Relaxed structures: amorphous Hf57Zr33Al10 oxide

A learned potential made each cell by melting and quenching, and DFT then relaxed it at 0 K.

A cell of the glass, with its volume free (Al4Hf19O66Zr11), relaxed in r2SCAN+rVV10:
100
Lattice="10.586 0 0 0 10.586 0 0 0 10.586" pbc="T T T"
O 3.97 3.303 0.034
O 4.097 6.44 0.229
Hf 0.387 0.977 0.278
O 2.437 0.953 0.28
O 2.674 8.753 0.288
O 5.572 8.486 0.436
Hf 0.187 4.1 0.546
Zr 6.183 6.588 0.593
Hf 9.496 8.391 0.662
Hf 6.379 10.334 0.697
O 9.719 2.37 0.932
Hf 7.69 2.955 0.984
Zr 1.922 6.862 1.079
Al 3.091 10.216 1.156
O 9.833 10.301 1.438
O 8.786 4.632 1.512
O 4.646 0.17 1.784
O 0.566 8.197 1.842
O 1.629 3.113 1.928
O 0.516 5.609 1.872
Zr 3.93 3.263 2.05
O 8.606 7.297 2.207
O 5.993 3.252 2.268
O 7.389 9.585 2.318
O 7.911 1.69 2.526
O 6.031 6.458 2.585
O 2.24 10.231 2.647
O 3.56 5.054 2.697
O 2.751 7.581 2.829
Hf 9.53 5.607 3.232
Zr 8.966 0.083 3.281
Al 1.388 8.77 3.368
O 3.451 1.998 3.592
Zr 7.087 7.984 3.601
Hf 4.268 6.654 3.684
O 5.08 8.714 3.821
Hf 3.992 10.51 3.845
O 10.552 1.456 3.854
Hf 1.507 2.738 3.937
O 10.372 9.35 4.033
O 5.95 0.705 4.075
Hf 6.926 2.567 4.131
O 8.19 4.244 4.287
O 0.355 4.382 4.293
O 0.417 6.944 4.311
O 8.48 6.734 4.784
O 2.417 9.335 4.849
O 5.663 4.086 4.925
O 7.971 9.298 4.932
O 8.422 1.175 5.085
O 5.846 6.773 5.216
O 2.741 3.916 5.375
O 3.235 6.609 5.444
Hf 1.447 5.612 5.531
Al 10.19 1.207 5.639
Hf 9.872 8.207 5.627
Hf 7.2 5.312 5.769
O 4.109 0.501 5.905
O 1.355 1.749 5.886
Zr 6.536 10.579 5.884
O 6.345 2.047 6.195
Zr 4.475 3.282 6.391
O 0.108 10.153 6.419
Hf 2.376 10.271 6.588
O 0.653 7.168 6.806
Hf 4.603 7.206 6.857
O 5.977 8.872 6.905
O 0.783 4.659 7.225
O 7.686 4.009 7.27
O 4.981 5.109 7.266
O 9.792 1.745 7.375
O 7.737 6.517 7.416
O 9.141 8.679 7.573
O 3.401 8.863 7.594
O 7.712 0.171 7.735
Hf 1.085 2.728 7.737
Al 9.583 10.457 7.87
O 3.059 3.44 8.118
O 2.288 0.986 8.166
Zr 7.304 2.167 8.22
O 5.302 2.493 8.313
O 3.022 6.547 8.361
Zr 7.375 8.409 8.42
Hf 0.923 6.271 8.633
O 5.528 7.224 8.757
Hf 8.048 5.196 8.958
Zr 4.082 4.952 9.289
Zr 3.739 1.655 9.378
O 10.39 10.47 9.399
O 9.981 5.175 9.453
Hf 4.063 8.44 9.532
O 8.275 3.275 9.592
O 0.809 2.685 9.69
O 4.702 10.401 9.652
O 6.22 4.882 10.048
O 0.355 7.557 10.044
O 7.945 6.986 10.084
O 1.885 5.22 10.216
O 7.901 9.46 10.153
O 6.757 1.506 10.389

A cell of the glass, with its volume free (Al2Hf20O67Zr12), relaxed in r2SCAN+rVV10:
101
Lattice="10.7119 0 0 0 10.7119 0 0 0 10.7119" pbc="T T T"
O 5.662 0.086 0.03
Zr 1.656 0.578 0.196
O 8.343 10.451 0.38
O 0.434 5.345 0.5
O 10.157 7.722 0.624
O 3.427 6.557 0.737
Zr 6.635 9.026 0.704
O 6.746 2.681 0.848
O 6.119 6.803 0.867
Hf 1.474 7.13 1.082
O 10.497 0.644 1.189
Zr 7.104 4.893 1.203
Hf 8.672 1.872 1.333
O 10.248 3.128 1.336
Hf 5.154 1.644 1.356
O 1.335 9.227 1.359
Hf 9.818 9.429 1.576
O 2.607 0.808 2.044
O 5.14 8.869 2.084
O 8.01 8.628 2.254
O 8.552 6.054 2.417
Hf 4.6 6.933 2.467
O 8.213 3.573 2.599
Hf 10.201 4.765 2.56
O 6.167 0.549 2.667
O 4.321 2.99 2.685
O 0.623 6.441 2.849
O 2.75 7.792 2.861
O 6.035 5.49 3.061
O 8.825 1.262 3.3
O 1.253 3.808 3.26
Hf 1.971 9.676 3.309
O 10.519 9.728 3.42
Hf 2.464 2.331 3.457
O 3.547 5.532 3.71
Zr 7.77 7.178 3.917
Zr 5.556 9.864 3.919
Al 10.217 0.649 4.144
O 1.321 0.787 4.403
Hf 4.9 4.18 4.378
Hf 1.934 6.425 4.435
O 5.107 7.803 4.42
O 3.606 10.384 4.353
Hf 8.458 2.934 4.643
O 9.537 4.667 4.57
O 7.412 9.182 4.681
O 1.382 8.383 4.819
O 3.685 2.629 5.076
O 9.479 7.138 5.091
O 10.269 2.226 5.236
O 6.699 3.803 5.161
O 9.633 10.543 5.631
O 5.694 0.231 5.693
O 6.995 6.653 5.772
Hf 10.464 8.703 5.914
O 1.161 5.21 5.982
O 7.8 1.625 6.169
O 4.869 5.215 6.21
O 2.932 6.941 6.161
Zr 3.757 0.828 6.254
Hf 7.552 10.349 6.303
Hf 9.936 5.505 6.432
Zr 4.874 7.352 6.463
Hf 0.433 1.156 6.691
O 8.671 3.895 6.918
Hf 6.821 4.981 6.932
O 1.019 9.945 7.015
O 2.196 1.774 7.129
O 0.309 7.321 7.323
O 6.24 8.885 7.349
O 3.694 9.7 7.302
O 8.814 9.003 7.423
Zr 2.01 5.966 7.828
O 8.559 6.297 7.851
O 4.704 1.419 8.024
Al 7.487 7.738 8.039
O 9.752 1.087 8.091
Hf 7.976 2.268 8.102
O 6.05 6.479 8.197
O 6.367 3.473 8.252
O 7.274 0.322 8.445
O 3.498 7.374 8.447
O 0.112 4.951 8.495
Zr 2.012 8.998 8.531
O 3.311 4.779 8.823
Zr 5.109 10.235 8.831
Zr 4.478 3.213 9.191
Hf 9.116 10.141 9.176
O 1.307 7.218 9.61
O 0.338 9.906 9.634
Zr 9.802 6.595 9.701
O 8.156 8.222 9.681
O 5.405 8.458 9.85
O 3.022 10.167 9.777
O 1.172 2.217 9.901
O 8.88 2.503 9.949
Hf 4.765 6.482 9.896
Hf 10.587 3.632 10.137
O 5.441 4.618 10.459
O 8.612 5.177 10.525
O 3.785 2.102 10.629

A cell of the glass, with its volume free (Al4Hf19O66Zr11), relaxed in r2SCAN+rVV10:
100
Lattice="10.7595 0 0 0 10.7595 0 0 0 10.7595" pbc="T T T"
Hf 3.296 2.748 0.001
O 10.576 7.817 0.225
Al 8.812 7.811 0.344
Hf 3.652 6.609 0.382
Hf 10.449 10.264 0.424
O 6.184 10.166 0.48
Hf 6.372 1.416 0.728
O 4.128 4.53 0.747
Hf 8.235 4.556 0.836
O 10.343 5.233 0.834
O 5.637 6.574 0.961
O 2.009 6.338 1.321
O 4.482 1.489 1.417
Zr 0.446 3.342 1.604
O 6.656 3.317 1.558
Zr 5.995 8.502 1.616
O 0.039 1.167 1.676
O 3.958 8.35 1.794
O 2.35 2.708 1.909
O 8.039 8.059 1.918
Zr 0.437 7.108 2.083
O 0.058 9.34 2.243
Hf 5.457 4.804 2.304
O 7.531 0.999 2.357
O 9.258 3.409 2.405
O 7.389 5.514 2.515
O 2.594 10.45 3.016
Hf 3.54 1.523 3.217
O 0.993 4.764 3.191
Al 3.015 8.742 3.203
O 4.077 6.062 3.326
O 9.784 6.458 3.332
Zr 0.62 0.158 3.402
O 4.324 3.493 3.542
Hf 8.28 2.22 3.683
O 1.605 7.765 3.705
O 6.096 8.152 3.655
Hf 7.897 7.065 3.834
Zr 2.845 4.666 4.134
O 1.667 1.892 4.281
O 9.821 1.103 4.431
O 4.719 1.024 4.681
Hf 10.539 5.26 4.821
O 6.844 3.139 4.865
O 6.449 5.873 4.9
O 3.54 8.649 4.912
Hf 4.891 7.123 5.1
O 8.731 8.518 5.179
O 9.531 3.561 5.277
O 0.445 9.956 5.254
O 7.479 0.686 5.439
Al 6.028 1.681 5.58
O 8.779 5.988 5.564
O 1.399 4.268 5.715
O 3.64 5.583 5.805
O 0.298 6.898 5.942
Zr 1.646 8.412 5.868
Hf 9.069 10.39 5.86
Zr 0.509 2.418 5.958
Hf 7.395 4.637 6.252
O 5.303 7.629 6.949
Hf 9.315 7.467 7.036
O 1.951 1.571 7.098
O 10.063 0.99 7.155
O 5.423 2.147 7.155
O 2.558 7.41 7.513
O 5.696 4.755 7.61
O 0.316 8.923 7.629
O 8.381 9.379 7.607
O 2.848 9.995 7.604
O 7.728 3.153 7.666
O 7.808 6.284 7.691
Hf 3.456 5.28 7.847
O 10.609 3.505 7.97
Zr 3.844 1.206 8.061
Zr 1.025 0.16 8.342
Zr 4.265 8.577 8.361
O 5.285 10.401 8.368
Al 6.097 3.197 8.568
O 3.372 3.482 8.59
O 10.339 6.553 8.599
Hf 9.173 2.211 8.731
Hf 6.531 6.13 9.196
O 4.488 6.294 9.216
Hf 1.189 7.774 9.166
Zr 7.125 9.962 9.181
O 1.947 5.771 9.362
Hf 0.155 4.758 9.537
O 6.217 8.184 9.562
O 10.414 0.907 9.697
O 2.627 1.095 9.651
O 7.584 1.182 9.693
O 5.148 2.179 9.769
O 6.842 4.271 9.927
O 3.084 8.188 9.995
O 1.128 9.68 9.994
O 9.4 3.395 10.322
O 1.346 3.458 10.537
O 8.137 6.346 10.513
O 8.727 9.449 10.456

A cell of the glass, with its volume free (Al4Hf19O66Zr11), relaxed in r2SCAN+rVV10:
100
Lattice="10.6805 0 0 0 10.6805 0 0 0 10.6805" pbc="T T T"
Hf 7.972 7.158 0.033
O 7.216 9.097 0.004
Hf 9.466 4.175 0.053
O 8.563 0.637 0.193
Hf 2.562 7.064 0.357
Hf 10.629 1.052 0.536
O 6.014 6.622 0.618
Hf 5.267 9.35 0.675
O 9.431 5.978 0.9
O 0.14 3.068 1.181
O 1.425 5.621 1.208
O 3.779 10.62 1.195
O 3.35 2.937 1.296
O 8.296 3.457 1.649
O 3.91 7.95 1.607
O 1.349 8.207 1.58
O 6.334 0.606 1.818
O 1.212 0.2 1.908
Zr 7.987 10.119 1.867
O 5.482 4.443 2.01
O 8.893 8.184 1.955
Hf 10.668 6.817 2.208
Zr 6.57 2.555 2.291
O 9.571 0.612 2.373
O 6.152 8.742 2.406
Hf 5.473 6.759 2.613
Zr 2.661 9.556 2.71
Hf 3.67 3.781 3.133
O 7.393 6.359 3.121
Zr 9.488 3.341 3.42
Al 0.295 0.526 3.505
O 10.208 5.284 3.468
O 4.078 5.733 3.664
O 7.85 2.127 3.787
Al 8.407 7.814 3.758
O 0.347 2.2 4.019
O 5.363 2.787 4.022
O 10.215 7.725 4.076
O 3.012 2.165 4.156
O 2.055 4.531 4.205
O 2.339 7.915 4.215
O 7.805 9.462 4.153
O 4.301 10.149 4.163
O 1.703 10.359 4.275
O 5.719 7.268 4.694
O 8.157 4.352 4.778
Al 7.009 5.837 4.835
O 10.108 10.417 4.87
Hf 5.877 9.205 5.042
Hf 4.336 1.188 5.313
Hf 2.847 6.211 5.322
O 8.259 6.933 5.405
Zr 0.779 8.903 5.391
O 6.458 0.651 5.491
Hf 9.974 5.884 5.494
Zr 1.658 2.973 5.568
Zr 6.963 2.781 5.709
O 10.546 3.981 5.766
O 6.216 4.94 6.126
O 0.956 6.797 6.136
Hf 8.483 10.478 6.051
O 8.817 1.849 6.272
O 2.748 1.332 6.519
O 2.993 4.367 6.546
O 7.194 8.956 6.589
O 5.118 2.518 6.731
O 3.655 7.156 6.863
O 9.855 9.027 6.899
O 4.886 9.649 6.992
O 1.701 9.58 7.241
O 9.13 5.294 7.399
O 0.715 2.399 7.475
Hf 9.617 3.289 7.515
Al 4.198 3.728 7.663
O 7.484 3.219 7.86
Zr 7.128 5.454 7.879
Hf 3.414 8.699 8.024
O 7.803 0.137 8.145
Zr 1.752 0.893 8.289
Hf 6.469 9.265 8.43
O 5.287 4.793 8.591
Zr 0.108 8.729 8.643
O 7.099 7.312 8.729
O 3.322 0.03 9.115
O 3.412 2.949 9.097
O 1.916 7.851 9.323
O 0.221 10.549 9.443
Zr 7.417 1.582 9.468
O 9.315 2.53 9.489
O 0.4 4.46 9.533
O 4.722 8.445 9.568
O 9.563 7.813 9.746
O 5.719 0.286 9.808
O 7.615 5.041 9.986
O 1.689 1.763 10.272
Hf 4.015 1.427 10.453
O 3.523 5.332 10.549
Hf 1.935 3.837 10.635
Hf 5.501 4.761 10.611
O 5.914 2.691 10.675

A cell of the glass, with its volume free (Al4Hf20O68Zr11), relaxed in r2SCAN+rVV10:
103
Lattice="10.9388 0 0 0 10.9388 0 0 0 10.9388" pbc="T T T"
O 10.911 10.883 0.096
O 10.434 5.61 0.158
Zr 4.4 0.461 0.292
O 1.321 3.776 0.312
O 4.156 3.62 0.462
Hf 4.012 5.664 0.596
O 7.75 0.307 0.723
O 9.021 8.677 0.698
Hf 0.463 1.946 0.762
O 4.153 7.693 0.769
O 1.88 6.603 0.891
O 6.777 7.914 1.012
Hf 2.328 8.63 1.01
O 5.812 5.526 1.434
O 5.536 10.084 1.402
O 2.601 1.542 1.541
O 5.487 1.848 1.484
Hf 6.738 3.765 1.64
Hf 8.424 6.68 1.599
Hf 9.818 10.084 1.832
Zr 0.656 5.206 1.921
O 10.001 1.184 2.037
O 0.692 9.11 2.076
O 8.356 4.68 2.262
O 3.005 4.76 2.31
Hf 5.341 8.149 2.393
Hf 3.826 2.811 2.46
O 10.255 6.64 2.519
O 0.129 3.385 2.594
Hf 6.53 0.396 2.689
O 3.386 9.161 2.702
O 7.452 2.268 3.166
O 8.193 10.408 3.164
O 7.234 7.16 3.416
O 5.481 3.925 3.533
Zr 9.518 2.503 3.606
O 1.453 6.256 3.673
O 4.559 6.7 3.706
O 4.841 1.16 3.832
O 9.627 8.725 3.778
Zr 0.492 8.068 3.874
O 5.869 9.599 3.877
O 3.067 3.24 4.332
Zr 3.088 5.331 4.321
Zr 3.51 10.371 4.34
O 1.41 9.891 4.504
O 10.405 1.078 4.616
Hf 7.77 8.882 4.553
Zr 6.142 5.92 4.806
Hf 6.079 2.502 5.088
O 9.435 3.389 5.479
O 2.591 0.829 5.613
O 7.319 1.109 5.619
O 3.738 9.015 5.665
O 6.962 4.276 5.763
Hf 0.648 0.232 5.918
O 1.779 4.737 5.929
O 1.01 7.748 5.891
O 4.425 5.411 6.024
O 6.557 7.501 5.967
O 9.461 5.924 6.064
Hf 2.719 2.803 6.255
O 8.558 9.335 6.258
O 4.726 2.097 6.547
Zr 0.367 6 6.637
Al 8.463 4.592 6.73
O 0.894 2.224 6.795
Al 10.098 2.462 6.821
Hf 8.02 0.002 7.234
O 9.856 0.783 7.207
Hf 2.592 8.677 7.201
O 6.046 10.057 7.188
Al 5.982 8.333 7.446
O 0.887 9.902 7.551
O 4.371 7.694 7.803
O 9.217 3.412 7.973
O 3.175 3.719 8.024
Hf 3.84 5.728 8.03
O 2.021 6.774 7.966
Zr 5.003 0.626 8.096
O 3.247 10.353 8.242
O 7.797 5.332 8.272
O 6.947 1.46 8.434
O 10.704 5.535 8.577
O 6.833 8.011 9.006
O 8.394 10.447 9.258
Al 6.857 6.28 9.4
O 5.2 5.7 9.535
Zr 1.281 10.553 9.475
O 4.19 1.696 9.639
O 1.515 1.609 9.794
Hf 9.186 4.521 9.754
O 2.776 5.355 9.841
Zr 1.014 6.459 9.907
O 5.609 10.507 9.863
Hf 2.801 3.183 9.952
O 1.269 8.454 10.035
Hf 8.198 1.465 10.079
O 9.884 2.599 10.431
Hf 7.205 9.406 10.617
O 7.46 3.262 10.734
O 7.989 5.945 10.689
O 2.778 10.275 10.93

A cell of the glass, with its volume free (Al2Hf20O67Zr12), relaxed in r2SCAN+rVV10:
101
Lattice="10.6587 0 0 0 10.6587 0 0 0 10.6587" pbc="T T T"
Hf 2.329 1.661 0.321
O 9.343 0.737 0.45
Hf 7.129 7.315 0.467
O 2.085 3.659 0.819
O 9.217 7.605 0.776
O 3.172 10.485 0.78
Al 0.582 4.449 1.004
O 7.321 9.297 0.977
Hf 5.999 2.338 1.142
Hf 5.271 9.872 1.134
O 0.528 6.155 1.198
O 3.411 5.886 1.308
O 0.547 9.22 1.264
O 4.005 2.225 1.354
O 5.551 4.297 1.522
O 5.462 7.803 1.592
Zr 9.179 9.605 1.658
O 7.645 5.834 1.765
O 1.002 1.181 1.879
Zr 9.715 2.107 2.145
Hf 3.621 4.02 2.241
O 6.064 0.641 2.345
O 7.669 2.791 2.38
O 10.389 4.053 2.531
Hf 9.544 6.224 2.544
Hf 2.009 10.072 2.595
Hf 3.957 7.234 2.785
O 4.074 9.402 2.839
O 8.86 0.397 3.122
O 2.073 7.946 3.055
Zr 6.607 4.719 3.316
O 9.068 8.085 3.315
O 5.047 2.907 3.645
O 4.439 5.402 3.647
O 2.346 3.545 3.767
O 2.873 0.537 4.141
Zr 6.792 1.604 4.066
O 8.465 5.492 4.098
O 0.284 6.025 4.121
O 10.287 2.186 4.229
O 0.514 9.747 4.182
O 4.446 7.616 4.725
O 6.506 9.33 4.663
Hf 0.503 3.958 4.785
Hf 1.089 7.723 4.831
O 7.184 3.463 4.875
Zr 7.801 7.682 4.916
Hf 4.386 9.674 4.88
Zr 3.494 2.26 5.021
O 6.409 6.056 5.005
Hf 9.835 0.339 5.096
O 5.303 0.847 5.235
O 7.996 1.053 5.619
O 2.609 8.996 5.591
O 2.18 6.129 5.801
Zr 4.394 5.857 5.856
O 8.93 9.285 5.897
O 1.673 2.94 6.103
Zr 7.849 4.801 6.299
O 4.041 3.846 6.437
O 9.834 4.167 6.428
O 8.868 6.687 6.362
Hf 6.901 10.262 6.538
O 3.147 1.103 6.947
O 0.629 8.109 6.876
O 0.019 0.425 6.977
O 7.076 8.261 6.955
O 4.892 9.421 7.034
Zr 1.814 10.165 6.982
O 5.98 5.828 7.321
O 6.69 3.263 7.576
O 3.762 6.919 7.614
O 5.852 0.897 7.717
Hf 1.722 6.567 7.775
Zr 9.088 8.122 7.836
Hf 2.769 3.112 7.905
O 1.373 4.581 8.244
Zr 5.584 7.777 8.247
O 8.193 10.54 8.277
O 9.158 2.328 8.549
O 8.177 5.056 8.494
Hf 9.959 4.239 8.643
O 2.528 9.737 8.693
Zr 4.33 0.09 8.769
Hf 7.23 1.727 8.827
O 10.449 6.582 8.848
Hf 6.094 4.588 8.942
Hf 10.082 0.591 9.095
O 3.988 4.495 9.182
O 7.598 7.663 9.218
O 1.083 1.69 9.333
O 10.313 9.196 9.273
O 3.61 1.908 9.354
O 2.292 6.958 9.773
O 5.104 9.08 9.785
O 5.482 6.385 9.992
O 6.884 3.193 10.189
Al 3.704 5.938 10.228
O 5.875 0.804 10.366
Hf 0.476 7.7 10.521
O 10.081 3.788 10.589
